Relaxed structures: P63/mmc Ti2AlN(0001) on R-3m TlBiTe2(0001)

9 cells of Ti2AlN(0001) on 4 of TlBiTe2(0001), with [1-210] along [1-210]; the film is strained by +1.5% and +1.5% in the plane and −0.8% along its normal. The learned potential PET-MAD placed the film on the substrate, for up to three pairs of terminations. DFT then relaxed up to 6 Å on each side of the interface, with the rest of the substrate held and the rest of the film rigid, and the same atoms of each slab alone.

The strained slab of P63/mmc Ti2AlN(0001) alone (18 Al, 18 N and 36 Ti atoms), relaxed in r2SCAN+rVV10:
72
Lattice="-9.063 0 0 4.5315 -7.8488 0 0 0 25.6" pbc="T T F"
Ti -5.187 -6.115 7.197
Ti -2.165 -6.116 7.197
Ti 0.856 -6.115 7.196
Ti -6.697 -3.499 7.196
Ti -3.676 -3.499 7.197
Ti -0.655 -3.499 7.197
Ti -8.207 -0.883 7.197
Ti -5.186 -0.883 7.197
Ti -2.165 -0.883 7.196
N -3.671 -6.99 8.305
N -0.65 -6.99 8.305
N 2.371 -6.99 8.305
N -5.182 -4.373 8.305
N -2.161 -4.374 8.305
N 0.86 -4.374 8.305
N -6.692 -1.757 8.305
N -3.671 -1.757 8.305
N -0.65 -1.757 8.305
Ti -3.669 -5.247 9.456
Ti -0.648 -5.247 9.456
Ti 2.373 -5.247 9.456
Ti -5.179 -2.631 9.456
Ti -2.158 -2.631 9.456
Ti 0.863 -2.631 9.456
Ti -6.69 -0.015 9.456
Ti -3.669 -0.015 9.456
Ti -0.648 -0.015 9.456
Al -5.184 -6.117 11.683
Al -2.163 -6.117 11.683
Al 0.858 -6.117 11.683
Al -6.694 -3.5 11.683
Al -3.673 -3.5 11.683
Al -0.652 -3.5 11.683
Al -8.205 -0.884 11.683
Al -5.184 -0.884 11.683
Al -2.163 -0.884 11.683
Ti -3.672 -5.243 13.877
Ti -0.651 -5.243 13.877
Ti 2.37 -5.243 13.877
Ti -5.183 -2.627 13.877
Ti -2.162 -2.627 13.877
Ti 0.859 -2.627 13.877
Ti -6.693 -0.011 13.877
Ti -3.672 -0.011 13.877
Ti -0.651 -0.011 13.877
N -3.673 -6.986 15.014
N -0.652 -6.986 15.014
N 2.369 -6.986 15.014
N -5.183 -4.37 15.014
N -2.162 -4.37 15.014
N 0.859 -4.37 15.014
N -6.694 -1.754 15.014
N -3.673 -1.754 15.014
N -0.652 -1.754 15.014
Ti -5.182 -6.113 16.173
Ti -2.161 -6.113 16.173
Ti 0.86 -6.113 16.173
Ti -6.692 -3.497 16.173
Ti -3.671 -3.497 16.173
Ti -0.65 -3.497 16.173
Ti -8.203 -0.88 16.173
Ti -5.182 -0.88 16.173
Ti -2.161 -0.88 16.173
Al -2.161 -7.848 18.391
Al 0.86 -7.848 18.391
Al 3.881 -7.848 18.391
Al -3.671 -5.231 18.391
Al -0.65 -5.231 18.391
Al 2.371 -5.231 18.391
Al -5.182 -2.615 18.391
Al -2.161 -2.615 18.391
Al 0.86 -2.615 18.391
